Relaxed structures from a DFT study of interstitial H in amorphous In-Ga-Zn oxide (In:Ga:Zn = 4:2:3)

They can include metastable forms and reference structures, such as a clean host or a free molecule. Learned potentials proposed many of the starting structures, and made any amorphous part.

A periodic cell (Ga16HIn32O96Zn24, charge +1), relaxed in HSE06:
169
Lattice="12.9624 0 0 0 12.9624 0 0 0 12.9624" pbc="T T T"
Ga 0.825 9.042 0.025
In 1.143 5.607 0.254
O 2.367 10.043 0.276
Zn 4.607 4.219 0.504
Zn 2.639 1.657 0.648
Zn 1.568 11.816 0.659
O 9.568 12.292 0.652
Zn 4.994 11.772 0.807
O 12.65 11.98 0.784
O 9.703 5.145 0.943
Ga 9.617 1.113 1.006
In 6.307 1.708 1.008
O 12.881 4.108 1.18
O 7.598 7.612 1.25
O 3.117 12.731 1.215
O 4.063 7.341 1.295
In 9.718 7.341 1.313
O 12.468 9.061 1.257
Zn 5.937 6.676 1.431
In 7.46 9.652 1.381
In 11.016 10.755 1.398
O 11.259 1.695 1.488
O 6.25 3.655 1.518
Zn 3.514 9.192 1.7
O 1.046 1.812 1.752
O 5.252 10.097 1.861
Zn 11.21 4.802 1.992
O 1.14 6.359 2.128
O 9.562 9.413 2.101
O 5.58 0.127 2.198
O 8.22 1.278 2.229
O 3.71 4.381 2.382
In 12.637 0.304 2.551
O 11.161 6.77 2.716
In 3.062 6.39 2.887
Ga 0.351 3.199 2.964
In 0.034 7.929 2.97
O 2.164 8.741 3.023
Zn 7.328 12.655 3.015
O 7.529 10.76 3.228
O 11.189 11.931 3.182
In 3.408 12.726 3.218
Ga 6.235 4.155 3.267
O 6.066 5.978 3.263
O 11.752 4.048 3.705
Ga 3.377 3.212 3.777
O 1.322 12.148 3.804
Zn 9.066 9.717 4.035
O 12.894 1.699 4.142
Zn 8.62 1.951 4.052
O 7.807 3.724 4.08
O 1.683 3.863 4.104
In 5.691 10.233 4.068
Zn 1.657 10.191 4.178
O 3.143 1.44 4.332
Zn 11.197 5.845 4.448
O 12.56 9.488 4.372
O 5.108 3.23 4.479
O 3.914 11.191 4.455
Ga 6.652 7.107 4.569
O 5.254 8.291 4.595
O 8.249 8.029 4.654
O 7.363 0.528 4.832
O 2.935 6.344 4.926
O 12.904 6.699 5.005
In 11.738 11.332 5.077
Zn 11.523 2.595 5.195
In 1.311 0.651 5.486
In 5.761 1.613 5.606
O 9.68 2.269 5.632
In 1.259 5.231 5.593
O 9.703 10.826 5.571
O 9.902 5.599 5.801
In 3.611 8.057 5.912
In 8.208 4.305 5.973
O 1.894 9.253 5.967
O 6.377 10.961 5.955
Zn 8.046 11.941 5.971
O 12.386 0 6.182
O 6.965 6.129 6.162
In 12.945 8.4 6.24
H 2.142 10.942 6.244
Zn 4.309 11.445 6.443
O 12.556 3.744 6.549
In 8.929 7.36 6.55
O 2.203 11.79 6.749
O 4.764 0.369 6.904
O 6.923 2.729 6.983
O 10.907 7.935 7.027
O 12.385 10.304 7.045
O 1.962 1.795 7.119
O 4.31 9.608 7.207
Zn 10.975 4.603 7.257
O 1.905 4.724 7.476
O 4.342 6.796 7.509
O 8.367 9.227 7.577
Zn 6.386 9.854 7.58
In 10.342 9.939 7.574
In 8.961 1.885 7.665
Ga 0.918 3.166 7.79
O 9.179 3.977 7.786
Ga 6.281 6.467 7.943
O 7.949 12.918 7.855
Zn 11.759 0.032 8.006
Zn 3.51 1.321 8.2
In 1.049 10.809 8.235
O 0.327 7.732 8.277
Zn 5.995 12.83 8.423
O 8.207 6.594 8.476
O 10.739 1.558 8.556
In 3.559 5.227 8.645
O 10.418 11.682 8.563
O 5.739 4.818 8.719
O 6.171 8.17 8.739
Ga 6.391 3.103 8.781
Ga 11.527 7.349 8.815
O 11.036 5.555 8.951
In 4.133 8.58 9.033
O 5.796 11.071 9.133
O 5.383 1.626 9.235
Ga 8.83 12.07 9.273
O 0.361 2.627 9.426
Zn 9.019 5.065 9.397
O 0.115 12.272 9.352
O 2.23 9.685 9.535
In 8.271 8.468 9.6
O 10.427 8.731 9.558
O 7.95 2.586 9.661
O 3.233 3.518 9.722
O 3.134 0.39 9.858
O 3.131 6.872 10.001
Zn 11.446 2.261 10.124
In 1.177 7.774 10.215
O 8.285 10.632 10.291
In 1.205 0.911 10.372
Zn 11.965 5.203 10.659
O 12.183 7.186 10.688
O 9.021 0.069 10.852
In 6.219 10.263 11.06
In 4.662 0.973 11.168
Ga 8.099 1.62 11.187
Ga 2.219 3.857 11.157
O 0.791 5.006 11.248
O 8.509 5.133 11.238
O 4.371 9.069 11.162
In 3.015 10.767 11.242
O 7.188 8.34 11.314
O 12.187 0.936 11.44
Ga 11.146 8.762 11.359
O 12.943 9.587 11.395
In 12.349 11.76 11.462
O 11.152 3.647 11.561
O 1.501 12.126 11.662
O 4.728 11.831 11.84
Zn 7.389 6.566 11.947
O 6.592 1.059 12.027
O 1.61 2.308 12.011
O 10.647 10.609 11.982
Ga 8.952 11.488 12.013
In 3.897 7.024 12.07
O 1.696 7.532 12.328
Ga 9.523 4.162 12.401
O 10.008 7.822 12.357
O 3.051 4.947 12.503
O 5.633 5.923 12.574
O 8.953 2.369 12.666
O 7.306 10.943 12.783
O 4.357 2.181 12.921
In 12.57 2.392 12.935

A periodic cell (Ga16HIn32O96Zn24, charge -1), relaxed in r2SCAN:
169
Lattice="12.9624 0 0 0 12.9624 0 0 0 12.9624" pbc="T T T"
Ga 0.819 9.046 0.025
In 1.173 5.601 0.316
O 2.348 10.06 0.264
Zn 4.649 4.271 0.523
O 9.548 12.292 0.639
Zn 2.687 1.585 0.707
Zn 1.566 11.838 0.684
Zn 4.952 11.733 0.799
O 12.639 11.948 0.782
Ga 9.635 1.121 0.981
O 9.804 5.099 0.981
In 6.214 1.69 1.094
O 7.618 7.555 1.137
O 0.029 4.015 1.238
O 12.445 9.017 1.244
In 9.745 7.296 1.339
O 4.058 7.432 1.259
Zn 5.9 6.716 1.423
In 7.452 9.617 1.367
In 10.988 10.726 1.357
O 3.131 12.653 1.356
O 11.301 1.674 1.464
O 6.247 3.664 1.573
Zn 3.475 9.267 1.696
O 5.266 10.029 1.845
O 1.154 1.68 1.88
Zn 11.321 4.754 2.026
O 5.873 12.869 1.993
O 9.56 9.36 2.103
O 1.131 6.36 2.19
O 8.322 1.319 2.258
O 3.766 4.627 2.353
In 12.578 0.239 2.572
O 11.181 6.725 2.741
In 3.072 6.57 2.924
Zn 7.516 12.608 2.94
Ga 0.465 3.095 3.024
In 0.024 7.933 2.996
O 2.206 8.741 3.112
O 6.187 6.073 3.224
O 7.547 10.705 3.233
O 11.062 11.89 3.162
Ga 6.313 4.25 3.304
In 3.13 12.924 3.403
O 4.356 1.678 3.477
Ga 3.642 3.393 3.701
O 11.895 4.053 3.751
O 1.085 12.014 3.877
O 7.893 3.741 4.044
Zn 9.072 9.711 4.043
In 5.622 10.307 4.009
Zn 8.674 1.94 4.054
O 12.831 1.641 4.171
O 1.86 3.655 4.168
O 12.468 9.379 4.405
Zn 1.786 10.202 4.362
O 3.766 11.181 4.385
Zn 11.207 5.815 4.476
Ga 6.631 7.18 4.59
O 5.195 8.322 4.582
O 8.261 8.035 4.657
O 7.381 0.53 4.773
O 5.18 3.709 4.751
H 2.663 0.99 4.901
O 2.914 6.332 4.961
O 12.922 6.62 5.03
In 11.716 11.263 5.033
Zn 11.52 2.601 5.21
In 5.693 1.681 5.364
O 9.693 2.288 5.636
In 1.285 5.119 5.573
O 9.665 10.811 5.593
In 1.094 0.531 5.684
O 9.882 5.582 5.794
O 6.324 10.959 5.909
Zn 7.994 11.947 5.908
In 8.153 4.287 5.981
In 3.583 8.032 5.961
O 1.828 9.23 6.134
O 6.951 6.161 6.165
O 12.147 12.933 6.216
In 12.884 8.318 6.265
Zn 4.116 11.422 6.376
O 12.541 3.763 6.568
In 8.903 7.341 6.564
O 4.793 0.381 6.757
O 6.936 2.665 6.933
O 12.346 10.28 7.008
O 2.31 12.094 6.958
O 10.874 7.891 7.067
O 1.78 1.811 7.223
O 4.288 9.609 7.199
Zn 10.947 4.61 7.253
O 1.875 4.749 7.537
O 4.326 6.763 7.543
Zn 6.352 9.87 7.536
In 8.961 1.858 7.639
O 8.341 9.217 7.581
In 10.323 9.937 7.589
O 9.174 3.968 7.781
O 7.972 12.872 7.807
Zn 3.234 0.754 7.94
Ga 0.858 3.222 7.884
Ga 6.263 6.443 7.953
In 1.202 10.714 7.98
Zn 11.748 12.894 8.098
O 0.284 7.676 8.31
Zn 5.966 12.829 8.298
O 8.186 6.546 8.507
O 10.738 1.511 8.563
Ga 6.383 3.036 8.726
O 5.744 4.768 8.693
In 3.566 5.165 8.692
O 6.16 8.17 8.709
O 10.441 11.602 8.738
Ga 11.488 7.3 8.857
O 11.019 5.499 8.986
In 4.119 8.565 9.042
O 5.785 11.083 9.084
O 5.506 1.53 9.256
Ga 8.785 12.051 9.266
O 0.197 12.181 9.298
Zn 8.954 4.978 9.434
O 0.309 2.701 9.532
O 2.22 9.653 9.506
In 8.225 8.444 9.61
O 10.393 8.688 9.583
O 7.987 2.658 9.665
O 3.136 0.309 9.831
O 3.291 3.493 9.847
O 3.121 6.849 10.024
Zn 11.384 2.244 10.138
In 1.158 7.782 10.23
In 1.2 0.902 10.321
O 8.255 10.608 10.285
Zn 11.993 5.15 10.659
O 12.159 7.142 10.736
O 8.955 0.069 10.84
In 6.186 10.296 11.047
In 4.661 1.031 11.12
Ga 8.054 1.646 11.18
Ga 2.238 3.827 11.244
O 4.341 9.102 11.157
In 2.989 10.837 11.162
O 0.783 4.955 11.329
O 8.534 5.161 11.296
O 7.103 8.333 11.307
O 12.163 0.893 11.399
Ga 11.116 8.726 11.373
O 12.929 9.554 11.383
In 12.35 11.713 11.366
O 11.175 3.615 11.588
O 1.482 12.159 11.693
O 4.708 11.857 11.831
O 10.63 10.582 11.984
Ga 8.933 11.485 12
O 6.563 1.141 12.052
O 1.625 2.239 12.052
Zn 7.471 6.63 12.062
In 3.911 7.046 12.066
O 1.685 7.524 12.349
Ga 9.549 4.149 12.424
O 9.936 7.814 12.363
O 3.068 4.958 12.541
O 8.988 2.36 12.64
O 5.649 5.927 12.582
O 7.311 10.913 12.766
O 4.327 2.208 12.938
In 12.594 2.36 12.907

A periodic cell (Ga16HIn32O96Zn24, charge -1), relaxed in HSE06:
169
Lattice="12.9624 0 0 0 12.9624 0 0 0 12.9624" pbc="T T T"
Ga 0.82 9.033 0.029
In 1.168 5.596 0.319
O 2.352 10.042 0.264
Zn 4.632 4.266 0.532
O 9.559 12.287 0.624
Zn 2.689 1.577 0.706
Zn 1.574 11.82 0.684
Zn 4.939 11.745 0.807
O 12.646 11.943 0.78
Ga 9.642 1.114 0.975
In 6.244 1.709 1.045
O 9.799 5.105 0.977
O 7.614 7.588 1.136
O 0.026 4.016 1.244
In 9.732 7.304 1.341
O 4.049 7.419 1.267
O 12.464 9.038 1.262
O 11.312 1.659 1.443
Zn 5.904 6.73 1.428
In 7.453 9.64 1.375
In 10.992 10.729 1.354
O 3.123 12.653 1.375
O 6.231 3.653 1.586
Zn 3.483 9.256 1.706
O 1.151 1.684 1.888
O 5.265 10.042 1.858
O 5.884 12.912 1.947
Zn 11.322 4.769 2.022
O 9.557 9.375 2.096
O 1.117 6.378 2.172
O 8.343 1.318 2.256
O 3.757 4.622 2.367
In 12.584 0.241 2.566
O 11.171 6.738 2.743
In 3.046 6.559 2.916
Zn 7.484 12.63 2.942
Ga 0.455 3.088 3.03
In 0.014 7.939 2.996
O 2.199 8.731 3.104
O 6.21 6.072 3.223
O 7.53 10.715 3.233
O 11.098 11.876 3.156
Ga 6.313 4.25 3.311
In 3.11 12.907 3.418
O 4.319 1.655 3.54
Ga 3.633 3.382 3.711
O 11.885 4.051 3.745
O 1.095 12.008 3.861
Zn 9.054 9.709 4.042
In 5.623 10.297 4.025
Zn 8.66 1.947 4.06
O 7.889 3.748 4.059
O 12.817 1.633 4.17
O 1.85 3.667 4.166
O 12.488 9.374 4.419
Zn 1.777 10.184 4.362
O 3.78 11.18 4.387
Zn 11.216 5.816 4.479
Ga 6.639 7.171 4.596
O 5.211 8.321 4.603
O 5.179 3.696 4.74
O 8.262 8.03 4.672
O 7.361 0.539 4.772
H 2.65 0.979 4.92
O 2.914 6.341 4.949
O 12.93 6.616 5.044
In 11.716 11.247 5.028
Zn 11.518 2.617 5.211
In 5.679 1.678 5.376
O 9.694 2.277 5.644
In 1.299 5.126 5.572
O 9.676 10.807 5.582
In 1.085 0.519 5.679
O 9.878 5.585 5.794
O 6.334 10.951 5.907
Zn 7.991 11.957 5.914
In 8.155 4.29 5.986
In 3.591 8.026 5.963
O 1.844 9.205 6.124
O 6.954 6.154 6.167
O 12.167 12.89 6.216
In 12.904 8.313 6.274
Zn 4.092 11.415 6.381
O 12.534 3.77 6.578
In 8.91 7.336 6.567
O 4.786 0.379 6.762
O 6.933 2.671 6.929
O 12.361 10.259 7.023
O 2.293 12.083 6.976
O 10.88 7.89 7.065
O 1.767 1.811 7.197
O 4.283 9.601 7.208
Zn 10.941 4.625 7.261
O 1.887 4.738 7.52
O 4.319 6.764 7.544
Zn 6.345 9.872 7.539
In 8.962 1.869 7.641
O 8.355 9.209 7.573
In 10.331 9.925 7.57
O 9.166 3.971 7.777
O 7.975 12.888 7.808
Zn 3.217 0.763 7.93
Ga 0.861 3.219 7.873
Ga 6.261 6.441 7.947
In 1.183 10.733 8.012
Zn 11.736 12.891 8.098
O 0.291 7.672 8.31
Zn 5.97 12.838 8.3
O 8.183 6.555 8.497
O 10.718 1.499 8.576
Ga 6.382 3.039 8.721
O 5.737 4.77 8.685
In 3.558 5.181 8.688
O 6.155 8.165 8.695
O 10.419 11.592 8.689
Ga 11.497 7.306 8.856
O 11.014 5.513 8.993
In 4.125 8.564 9.043
O 5.802 11.086 9.093
O 5.509 1.539 9.261
Ga 8.787 12.051 9.256
O 0.182 12.183 9.32
Zn 8.955 4.996 9.431
O 0.323 2.683 9.519
O 2.223 9.663 9.513
In 8.234 8.453 9.584
O 10.396 8.682 9.584
O 7.983 2.659 9.655
O 3.128 0.366 9.831
O 3.276 3.538 9.849
O 3.116 6.865 10.023
Zn 11.407 2.232 10.138
In 1.163 7.803 10.223
In 1.2 0.899 10.338
O 8.263 10.61 10.276
Zn 11.982 5.167 10.674
O 12.181 7.154 10.721
O 8.952 0.065 10.831
In 6.2 10.286 11.038
In 4.664 1.023 11.112
Ga 8.064 1.646 11.163
Ga 2.227 3.828 11.249
O 4.354 9.091 11.151
In 2.999 10.803 11.19
O 8.531 5.157 11.298
O 7.128 8.33 11.273
O 12.186 0.894 11.414
O 0.759 4.928 11.363
Ga 11.128 8.735 11.366
O 12.938 9.556 11.395
In 12.372 11.718 11.396
O 11.165 3.616 11.589
O 1.505 12.142 11.689
O 4.705 11.848 11.824
O 6.564 1.156 12.023
Zn 7.436 6.62 12.036
O 10.647 10.593 11.969
Ga 8.944 11.479 11.987
O 1.619 2.243 12.06
In 3.892 7.037 12.072
O 1.681 7.517 12.342
Ga 9.542 4.148 12.427
O 10.001 7.81 12.389
O 3.054 4.962 12.546
O 8.981 2.356 12.636
O 5.63 5.939 12.586
O 7.328 10.889 12.749
O 4.33 2.198 12.922
In 12.595 2.377 12.906

A periodic cell (Ga16HIn32O96Zn24, charge -1), relaxed in r2SCAN:
169
Lattice="12.9624 0 0 0 12.9624 0 0 0 12.9624" pbc="T T T"
O 4.35 2.172 0.012
In 12.585 2.334 0.006
Ga 0.826 9.028 0.043
In 1.104 5.592 0.292
O 2.367 10.023 0.305
Zn 4.602 4.204 0.549
O 9.528 12.273 0.642
Zn 2.644 1.638 0.707
Zn 1.558 11.799 0.661
Zn 4.993 11.744 0.79
O 12.652 11.955 0.774
Ga 9.613 1.089 1.017
In 6.305 1.672 1.028
O 9.718 5.116 0.976
O 12.886 4.067 1.204
O 7.59 7.53 1.187
O 3.117 12.695 1.212
O 4.047 7.342 1.343
In 9.743 7.297 1.349
O 12.449 9.007 1.259
In 7.436 9.592 1.341
In 10.993 10.713 1.328
O 11.26 1.65 1.516
O 6.261 3.637 1.528
Zn 5.901 6.642 1.455
O 1.056 1.767 1.812
Zn 3.466 9.186 1.771
O 5.229 10.061 1.852
Zn 11.207 4.734 2.035
O 9.534 9.359 2.086
O 5.582 0.071 2.212
O 1.147 6.361 2.167
O 8.227 1.255 2.259
O 3.711 4.371 2.426
In 12.636 0.229 2.595
O 11.173 6.734 2.759
In 3.062 6.375 2.949
In 0.043 7.919 3.019
Zn 7.341 12.617 3.028
Ga 0.334 3.136 3.054
O 11.112 11.86 3.092
O 2.182 8.744 3.172
O 7.511 10.721 3.184
In 3.393 12.673 3.222
Ga 6.285 4.119 3.282
O 6.079 5.94 3.265
O 11.748 3.991 3.72
Ga 3.408 3.219 3.843
O 1.325 12.153 3.899
Zn 9.019 9.673 4.004
Zn 8.68 1.896 4.093
O 7.873 3.684 4.068
In 5.678 10.184 4.07
O 12.893 1.608 4.192
O 1.689 3.793 4.189
O 3.317 1.409 4.338
O 12.557 9.455 4.399
Zn 1.736 10.226 4.389
O 3.849 11.087 4.447
O 5.151 3.287 4.539
Zn 11.248 5.75 4.485
Ga 6.597 7.076 4.59
O 8.186 8.006 4.641
O 5.173 8.229 4.572
O 7.365 0.5 4.838
O 2.925 6.28 4.997
O 12.924 6.678 5.017
In 11.642 11.243 5.006
Zn 11.659 2.351 5.536
In 1.437 0.749 5.578
In 5.7 1.569 5.597
O 9.626 10.705 5.559
O 9.732 2.175 5.673
In 1.247 5.18 5.72
O 9.864 5.616 5.781
O 6.411 10.861 5.918
H 11.761 12.746 5.85
In 8.186 4.288 5.98
In 3.562 8.016 5.959
Zn 8.029 11.896 5.965
O 6.925 6.101 6.175
O 1.848 9.26 6.174
In 12.895 8.358 6.28
Zn 4.08 11.375 6.433
O 12.544 3.925 6.522
In 8.892 7.362 6.553
O 4.869 0.208 6.879
O 12.834 1.334 6.935
O 2.394 2.14 6.94
O 2.297 12.198 6.924
O 6.919 2.687 6.984
O 12.375 10.309 7.028
O 10.877 7.904 7.064
O 4.308 9.577 7.2
Zn 10.957 4.675 7.251
O 4.309 6.75 7.557
O 8.36 9.211 7.608
Zn 6.361 9.828 7.56
In 10.348 9.94 7.599
In 8.938 1.863 7.664
Ga 0.851 2.944 7.692
O 1.784 4.71 7.661
O 9.2 3.96 7.771
O 7.972 12.858 7.843
Zn 3.345 0.874 8.004
Ga 6.248 6.425 7.968
In 1.225 10.778 7.984
Zn 11.846 0.12 8.092
O 0.285 7.66 8.307
Zn 6.024 12.744 8.434
O 8.184 6.544 8.495
O 10.51 11.696 8.578
O 5.72 4.767 8.708
In 3.521 5.114 8.691
O 6.163 8.141 8.748
O 10.557 1.428 8.785
Ga 6.354 3.048 8.787
Ga 11.491 7.31 8.859
O 10.982 5.524 9.004
In 4.118 8.535 9.056
O 5.741 10.991 9.126
O 5.511 1.502 9.269
Ga 8.916 12.115 9.278
O 0.201 12.178 9.317
Zn 8.951 4.977 9.428
O 0.408 2.616 9.458
O 2.24 9.654 9.497
In 8.249 8.441 9.62
O 10.414 8.715 9.589
O 7.957 2.702 9.706
O 3.153 0.305 9.833
O 3.445 3.485 9.969
O 3.122 6.824 10.042
Zn 11.477 2.274 10.148
In 1.168 7.756 10.222
O 8.298 10.655 10.272
In 1.224 0.876 10.363
Zn 11.995 5.151 10.646
O 12.163 7.145 10.741
O 8.999 0.083 10.879
In 4.641 1.045 11.136
In 6.199 10.271 11.059
Ga 8.087 1.65 11.185
Ga 2.243 3.827 11.234
O 4.355 9.057 11.193
In 3.016 10.782 11.193
O 0.807 4.976 11.264
O 8.521 5.165 11.289
O 12.194 0.895 11.434
O 7.171 8.357 11.351
Ga 11.136 8.725 11.385
O 12.942 9.55 11.403
In 12.366 11.708 11.366
O 11.175 3.628 11.597
O 1.509 12.113 11.68
O 4.726 11.851 11.833
O 6.585 1.071 12.033
O 10.636 10.589 11.979
Ga 8.925 11.485 12
O 1.624 2.254 12.053
Zn 7.437 6.608 12.061
In 3.88 7.003 12.103
Ga 9.538 4.152 12.416
O 1.681 7.508 12.352
O 9.947 7.832 12.38
O 3.033 4.939 12.604
O 5.634 5.907 12.597
O 8.952 2.365 12.688
O 7.275 10.948 12.787

A periodic cell (Ga16HIn32O96Zn24, charge -1), relaxed in HSE06:
169
Lattice="12.9624 0 0 0 12.9624 0 0 0 12.9624" pbc="T T T"
O 4.344 2.159 0.001
In 12.587 2.34 0.013
Ga 0.828 9.014 0.048
In 1.103 5.59 0.29
O 2.372 10.005 0.299
Zn 4.593 4.191 0.559
O 9.529 12.269 0.629
Zn 2.632 1.618 0.692
Zn 1.565 11.777 0.66
Zn 4.977 11.74 0.8
O 12.659 11.946 0.772
Ga 9.608 1.084 1.007
In 6.297 1.672 1.029
O 9.713 5.129 0.969
O 12.886 4.072 1.199
O 7.585 7.559 1.187
O 3.111 12.687 1.231
In 9.73 7.306 1.346
O 12.466 9.025 1.273
In 10.993 10.711 1.318
O 4.038 7.322 1.354
In 7.438 9.61 1.354
O 11.257 1.636 1.497
Zn 5.905 6.65 1.466
O 6.243 3.617 1.554
O 1.032 1.767 1.796
Zn 3.473 9.169 1.776
O 5.233 10.058 1.863
Zn 11.214 4.76 2.02
O 1.14 6.377 2.147
O 9.531 9.369 2.081
O 5.585 0.078 2.195
O 8.233 1.253 2.255
O 3.732 4.374 2.459
In 12.626 0.231 2.584
O 11.165 6.747 2.752
In 3.038 6.359 2.945
Ga 0.314 3.133 3.049
In 0.037 7.92 3.017
Zn 7.328 12.626 3.029
O 11.131 11.845 3.077
O 2.165 8.748 3.156
O 7.5 10.721 3.191
In 3.365 12.667 3.234
Ga 6.244 4.11 3.304
O 6.104 5.936 3.275
O 11.729 3.991 3.704
Ga 3.378 3.203 3.85
O 1.322 12.138 3.889
Zn 9.01 9.669 4.008
Zn 8.671 1.903 4.096
O 7.822 3.667 4.112
In 5.679 10.184 4.084
O 12.878 1.606 4.176
O 1.669 3.824 4.16
O 3.215 1.408 4.295
O 12.553 9.428 4.414
Zn 1.726 10.209 4.389
O 3.869 11.102 4.445
O 5.121 3.233 4.545
Zn 11.25 5.752 4.479
Ga 6.606 7.073 4.6
O 5.193 8.237 4.597
O 8.193 8 4.658
O 7.365 0.498 4.84
O 2.916 6.297 4.985
O 12.925 6.672 5.027
In 11.652 11.217 4.981
Zn 11.65 2.357 5.528
O 9.649 10.713 5.55
In 1.391 0.722 5.57
In 5.75 1.578 5.635
O 9.725 2.16 5.685
In 1.249 5.18 5.711
O 9.86 5.62 5.78
H 11.967 12.691 5.789
O 6.424 10.858 5.918
In 8.191 4.299 5.993
In 3.57 8.012 5.962
Zn 8.038 11.898 5.977
O 6.928 6.098 6.18
O 1.859 9.236 6.159
In 12.914 8.348 6.289
Zn 4.061 11.376 6.434
O 12.541 3.928 6.522
In 8.903 7.362 6.558
O 4.864 0.225 6.875
O 12.797 1.326 6.923
O 2.35 2.113 6.913
O 2.276 12.186 6.932
O 6.929 2.699 7.008
O 10.886 7.902 7.066
O 12.394 10.277 7.057
O 4.298 9.578 7.21
Zn 10.96 4.693 7.255
O 1.805 4.693 7.627
O 4.303 6.755 7.558
O 8.381 9.21 7.597
Zn 6.355 9.834 7.562
In 10.365 9.933 7.588
In 8.945 1.877 7.677
Ga 0.838 2.936 7.675
O 9.204 3.964 7.769
O 7.97 12.88 7.846
Zn 3.319 0.87 7.983
Ga 6.248 6.426 7.964
In 1.21 10.792 8.012
Zn 11.838 0.137 8.125
O 0.298 7.648 8.308
Zn 6.022 12.755 8.435
O 8.185 6.556 8.486
O 10.483 11.709 8.51
O 5.715 4.773 8.702
In 3.509 5.136 8.682
O 6.161 8.143 8.727
O 10.533 1.426 8.821
Ga 6.356 3.058 8.808
Ga 11.504 7.318 8.86
O 10.987 5.538 9.008
In 4.125 8.537 9.056
O 5.759 10.997 9.136
O 5.531 1.507 9.297
Ga 8.919 12.122 9.268
O 0.189 12.181 9.343
O 0.406 2.591 9.438
Zn 8.96 4.999 9.425
O 2.244 9.665 9.504
In 8.262 8.453 9.592
O 10.424 8.717 9.587
O 7.955 2.716 9.72
O 3.149 0.365 9.832
O 3.437 3.54 9.965
O 3.119 6.842 10.041
Zn 11.49 2.271 10.164
In 1.175 7.775 10.217
O 8.314 10.656 10.258
In 1.227 0.879 10.376
Zn 11.993 5.17 10.659
O 12.182 7.162 10.73
O 8.977 0.079 10.873
In 6.215 10.256 11.05
In 4.653 1.023 11.142
Ga 8.082 1.651 11.186
Ga 2.244 3.834 11.24
O 4.368 9.047 11.186
In 3.025 10.75 11.217
O 0.802 4.967 11.283
O 8.524 5.17 11.29
O 7.19 8.347 11.306
Ga 11.149 8.739 11.378
O 12.952 9.555 11.415
In 12.393 11.716 11.4
O 12.217 0.897 11.453
O 11.171 3.64 11.601
O 1.536 12.104 11.676
O 4.725 11.836 11.833
O 6.587 1.082 12.046
O 1.618 2.265 12.049
Zn 7.406 6.601 12.035
O 10.655 10.606 11.966
Ga 8.934 11.479 11.986
In 3.868 6.993 12.107
O 1.681 7.503 12.345
Ga 9.534 4.156 12.417
O 10 7.844 12.402
O 3.026 4.94 12.617
O 5.619 5.918 12.604
O 8.958 2.365 12.681
O 7.295 10.912 12.767
